Relaxed structures from a DFT study of these cases:
- interstitial H in RuSi (Pm-3m)
- a neutral Ru vacancy in RuSi (Pm-3m)
- H trapped at a vacancy of Ru in RuSi (Pm-3m)
- a neutral Si vacancy in RuSi (Pm-3m)
- H trapped at a vacancy of Si in RuSi (Pm-3m)
- H migration by the interstitial mechanism in RuSi (Pm-3m)

They can include metastable forms, forms that only their symmetry keeps from distorting, and reference structures, such as a clean host or a free molecule. Many lattices were held, and may come from another functional. Learned potentials proposed many of the starting structures, and made any amorphous part.

A supercell (1 H, 54 Ru and 54 Si atoms), relaxed in r2SCAN:
109
Lattice="8.7551 0 8.7551 0 8.7551 8.7551 0 -8.7551 8.7551" pbc="T T T"
Ru 0.02 -0.005 2.92
Si 1.459 -1.472 4.384
Si 1.374 1.46 4.519
Ru -0.001 -2.918 5.837
Ru 2.919 -2.919 5.838
Ru 2.915 -0.001 5.832
Ru 5.836 -0.002 5.838
Ru 0 5.837 5.837
Si 1.46 -4.374 7.292
Si 1.459 -1.462 7.301
Si 4.378 -1.459 7.299
Si 1.461 1.46 7.317
Si 4.377 1.46 7.299
Si 1.459 4.381 7.301
Ru 2.914 -5.836 8.761
Ru 2.918 -2.917 8.754
Ru 5.835 -2.918 8.756
Ru 2.917 0 8.754
Ru 5.835 0 8.755
Ru 2.917 2.919 8.754
Ru 5.835 2.919 8.755
Ru 2.918 5.836 8.755
Si 1.375 -7.296 10.075
Si 1.459 -4.364 10.209
Si 4.388 -4.365 10.208
Si 1.461 -1.456 10.216
Si 4.378 -1.455 10.216
Si 7.296 -1.459 10.216
Si 1.46 1.459 10.218
Si 4.38 1.46 10.214
Si 7.291 1.46 10.219
Si 1.461 4.375 10.216
Si 4.378 4.374 10.216
Si 1.459 7.283 10.209
H 2.233 -7.296 11.676
Ru 0.021 -5.831 11.674
Ru 2.951 -5.777 11.674
Ru 0.003 -2.918 11.674
Ru 2.924 -2.901 11.674
Ru 5.841 -2.913 11.674
Ru 0.005 0 11.674
Ru 2.925 0.005 11.674
Ru 5.847 0.003 11.674
Ru 0.005 2.919 11.674
Ru 2.924 2.914 11.674
Ru 5.847 2.916 11.674
Ru 0.003 5.837 11.673
Ru 2.924 5.82 11.674
Ru 5.841 5.833 11.674
Ru 2.951 8.695 11.674
Si 1.459 -4.364 13.139
Si 4.388 -4.365 13.14
Si 7.299 -4.377 13.131
Si 1.462 -1.456 13.132
Si 4.378 -1.455 13.132
Si 7.297 -1.459 13.132
Si 1.46 1.459 13.13
Si 4.38 1.46 13.134
Si 7.291 1.46 13.13
Si 1.462 4.375 13.132
Si 4.378 4.374 13.132
Si 7.297 4.378 13.132
Si 4.388 7.285 13.14
Si 4.412 -7.296 13.155
Ru 2.915 -5.836 14.587
Ru 5.837 -5.835 14.593
Ru 8.754 -5.836 14.59
Ru 2.919 -2.917 14.593
Ru 5.836 -2.917 14.591
Ru 2.918 0 14.594
Ru 5.835 0 14.592
Ru 8.74 -0.01 14.607
Ru 2.918 2.918 14.594
Ru 5.835 2.92 14.592
Ru 8.74 2.929 14.607
Ru 5.837 5.837 14.592
Si 7.289 -7.296 16.045
Si 7.289 -4.369 16.043
Si 1.459 -1.462 16.047
Si 4.378 -1.459 16.049
Si 1.461 1.46 16.032
Si 4.377 1.46 16.049
Si 4.378 4.378 16.049
Si 7.289 7.288 16.043
Si 4.378 -4.377 16.054
Si 7.288 -1.467 16.06
Si 7.289 1.46 16.059
Si 7.288 4.386 16.06
Ru 8.74 -5.826 17.497
Ru 5.836 -2.919 17.51
Ru 8.754 -2.918 17.51
Ru 2.914 0 17.516
Ru 5.836 -0.002 17.51
Ru 8.753 -0.001 17.513
Ru 5.836 2.92 17.51
Ru 8.753 2.92 17.514
Ru 8.754 5.837 17.51
Ru 8.74 8.745 17.497
Si 4.412 1.46 18.949
Si 7.297 -4.377 18.971
Si 4.388 -1.47 18.963
Si 7.299 -1.46 18.972
Si 7.302 1.459 18.973
Si 7.299 4.378 18.972
Ru 5.847 0 20.429
Ru 5.847 2.919 20.429
Si 7.299 -1.459 21.886
Si 7.302 1.459 21.886
Ru 8.754 -0.001 23.346

A supercell (1 H, 53 Ru and 54 Si atoms), relaxed in r2SCAN:
108
Lattice="8.7551 0 8.7551 0 8.7551 8.7551 0 -8.7551 8.7551" pbc="T T T"
H 0 0 1.223
Ru 0 -2.905 2.916
Ru 0.001 0 2.867
Ru 2.906 0 2.916
Ru 0 2.906 2.916
Si 1.465 -1.465 4.374
Si 1.465 1.465 4.374
Ru 0.001 -5.839 5.843
Ru 0.001 -2.918 5.836
Ru 2.917 -2.917 5.836
Ru 0.001 -0.001 5.807
Ru 2.918 0 5.836
Ru 5.839 0 5.844
Ru 0 2.917 5.836
Ru 2.916 2.916 5.836
Ru 0.001 5.838 5.844
Si 1.465 -4.383 7.291
Si 1.46 -1.46 7.295
Si 4.384 -1.465 7.291
Si 1.46 1.459 7.295
Si 4.384 1.464 7.291
Si 1.465 4.383 7.291
Ru 0.001 0 8.742
Ru 0.001 -5.838 8.757
Ru 0.001 -2.915 8.756
Ru 2.919 -2.918 8.754
Ru 2.916 0 8.756
Ru 5.839 0 8.757
Ru 0 2.915 8.756
Ru 2.918 2.918 8.753
Ru 0.001 5.838 8.757
Si 1.477 -7.279 10.168
Si 1.465 -4.373 10.22
Si 4.378 -4.377 10.209
Si 1.46 -1.459 10.217
Si 4.374 -1.464 10.22
Si 7.279 -1.477 10.168
Si 1.46 1.459 10.217
Si 4.374 1.464 10.22
Si 7.278 1.477 10.168
Si 1.465 4.373 10.22
Si 4.378 4.378 10.208
Si 1.477 7.278 10.168
Ru 2.919 -5.835 11.673
Ru 5.837 -5.836 11.674
Ru 0 -2.92 11.678
Ru 2.918 -2.917 11.673
Ru 5.836 -2.918 11.673
Ru 0 0 11.669
Ru 2.921 0 11.678
Ru 5.85 0.001 11.671
Ru 0 2.921 11.677
Ru 2.917 2.918 11.673
Ru 5.836 2.92 11.673
Ru 2.92 5.836 11.673
Si 4.384 -7.301 13.14
Si 1.454 -4.372 13.14
Si 4.378 -4.377 13.149
Si 7.302 -4.383 13.14
Si 1.465 -1.465 13.147
Si 4.372 -1.454 13.14
Si 7.291 -1.465 13.129
Si 1.465 1.465 13.147
Si 4.372 1.454 13.14
Si 7.291 1.465 13.129
Si 1.454 4.372 13.14
Si 4.378 4.378 13.149
Si 7.302 4.383 13.14
Si 4.384 7.302 13.14
Ru 5.839 -5.839 14.597
Ru 2.917 -2.917 14.597
Ru 5.84 -2.916 14.592
Ru 0.001 -0.001 14.591
Ru 2.917 0 14.599
Ru 5.838 0 14.591
Ru 2.917 2.916 14.597
Ru 5.839 2.916 14.592
Ru 5.839 5.838 14.597
Si 4.378 -4.378 16.049
Si 7.291 -4.383 16.046
Si 4.373 -1.465 16.046
Si 7.296 -1.46 16.049
Si 4.373 1.464 16.046
Si 7.296 1.46 16.05
Si 4.378 4.378 16.049
Si 7.291 4.383 16.046
Si 7.386 -7.386 16.149
Si 1.371 -1.37 16.149
Si 1.37 1.369 16.149
Si 7.386 7.386 16.149
Ru 5.83 -5.83 17.506
Ru 2.926 -2.926 17.506
Ru 5.838 -2.918 17.509
Ru 2.918 0 17.512
Ru 5.841 0 17.511
Ru 2.925 2.925 17.506
Ru 5.837 2.919 17.509
Ru 5.831 5.83 17.506
Si 7.291 -4.373 18.975
Si 4.382 -1.464 18.975
Si 7.297 -1.459 18.973
Si 4.382 1.465 18.975
Si 7.296 1.46 18.973
Si 7.291 4.374 18.975
Ru 5.838 -2.916 20.428
Ru 5.835 0.001 20.433
Si 7.291 -1.465 21.902
Si 7.291 1.465 21.902

A supercell (1 H, 54 Ru and 53 Si atoms), relaxed in r2SCAN:
108
Lattice="8.7551 0 8.7551 0 8.7551 8.7551 0 -8.7551 8.7551" pbc="T T T"
Si 1.447 -1.382 4.366
H 2.21 1.459 5.151
Ru 0.006 -2.933 5.834
Ru 2.92 -2.913 5.838
Ru 2.91 -0.008 5.829
Si 1.46 -4.38 7.295
Si 1.456 -1.459 7.29
Si 4.376 -1.454 7.293
Si 1.421 1.458 7.271
Si 4.374 1.459 7.289
Si 1.456 4.376 7.29
Ru 0.005 -5.842 8.744
Ru 0 -2.92 8.757
Ru 2.917 -2.918 8.757
Ru 5.837 -2.915 8.755
Ru 0.001 0.001 8.778
Ru 2.915 0.003 8.75
Ru 5.837 0.004 8.755
Ru 0.001 2.917 8.778
Ru 2.914 2.914 8.75
Ru 0 5.837 8.757
Ru 2.917 5.835 8.757
Si 1.461 -4.386 10.22
Si 4.365 -4.391 10.227
Si 1.461 -1.459 10.217
Si 4.38 -1.459 10.216
Si 7.314 -1.441 10.233
Si 1.46 1.458 10.214
Si 4.378 1.459 10.215
Si 7.304 1.459 10.222
Si 1.461 4.377 10.217
Si 4.38 4.377 10.216
Si 1.461 7.303 10.22
Si 1.461 -7.297 10.31
Ru 2.959 -5.803 11.637
Ru 8.727 -0.031 11.644
Ru 0.005 -2.908 11.678
Ru 2.916 -2.905 11.679
Ru 5.839 -2.918 11.674
Ru 0.008 0.002 11.682
Ru 2.916 0.003 11.67
Ru 5.827 0.004 11.677
Ru 0.008 2.915 11.682
Ru 2.916 2.914 11.67
Ru 5.827 2.914 11.677
Ru 0.005 5.825 11.678
Ru 2.916 5.823 11.679
Ru 5.839 5.836 11.674
Si 4.352 -7.297 13.094
Si 1.448 -4.456 13.12
Si 4.373 -4.38 13.129
Si 7.3 -4.379 13.133
Si 1.46 -1.466 13.133
Si 4.377 -1.458 13.133
Si 7.303 -1.452 13.134
Si 1.459 1.459 13.132
Si 4.385 1.459 13.131
Si 7.39 1.458 13.134
Si 1.46 4.383 13.133
Si 4.377 4.375 13.133
Si 7.303 4.369 13.133
Si 4.373 7.297 13.129
Ru 5.832 -8.752 14.588
Ru 2.909 -5.831 14.583
Ru 5.832 -5.841 14.587
Ru 0.006 -2.905 14.589
Ru 2.92 -2.926 14.593
Ru 5.839 -2.92 14.591
Ru 2.912 -0.002 14.584
Ru 5.822 0.002 14.589
Ru 8.72 -0.035 14.634
Ru 2.912 2.919 14.583
Ru 5.822 2.914 14.589
Ru 8.72 2.952 14.633
Ru 5.839 5.837 14.59
Si 4.376 -4.383 16.048
Si 1.46 -1.458 16.05
Si 7.309 -1.446 16.038
Si 4.377 1.459 16.049
Si 7.297 1.459 16.043
Si 4.378 4.377 16.05
Si 7.309 4.364 16.037
Si 7.299 -7.296 16.051
Si 7.299 -4.378 16.052
Si 4.378 -1.459 16.05
Si 1.459 1.459 16.059
Si 7.299 7.297 16.052
Ru 5.836 -5.835 17.509
Ru 5.837 -2.917 17.51
Ru 0.005 0.004 17.499
Ru 2.916 0.003 17.494
Ru 5.838 0.003 17.511
Ru 2.916 2.914 17.493
Ru 5.838 2.921 17.511
Si 7.314 -4.396 18.988
Si 7.298 -1.464 18.972
Si 4.365 -1.446 18.982
Si 4.371 1.459 18.971
Si 7.3 1.459 18.972
Si 7.298 4.382 18.971
Ru 8.727 -5.808 20.399
Ru 2.959 -0.034 20.392
Ru 5.859 0 20.429
Ru 5.859 2.917 20.428
Si 7.3 -1.459 21.889
Si 7.298 1.459 21.888
Ru 8.753 0.003 23.345
Ru 8.752 2.915 23.345
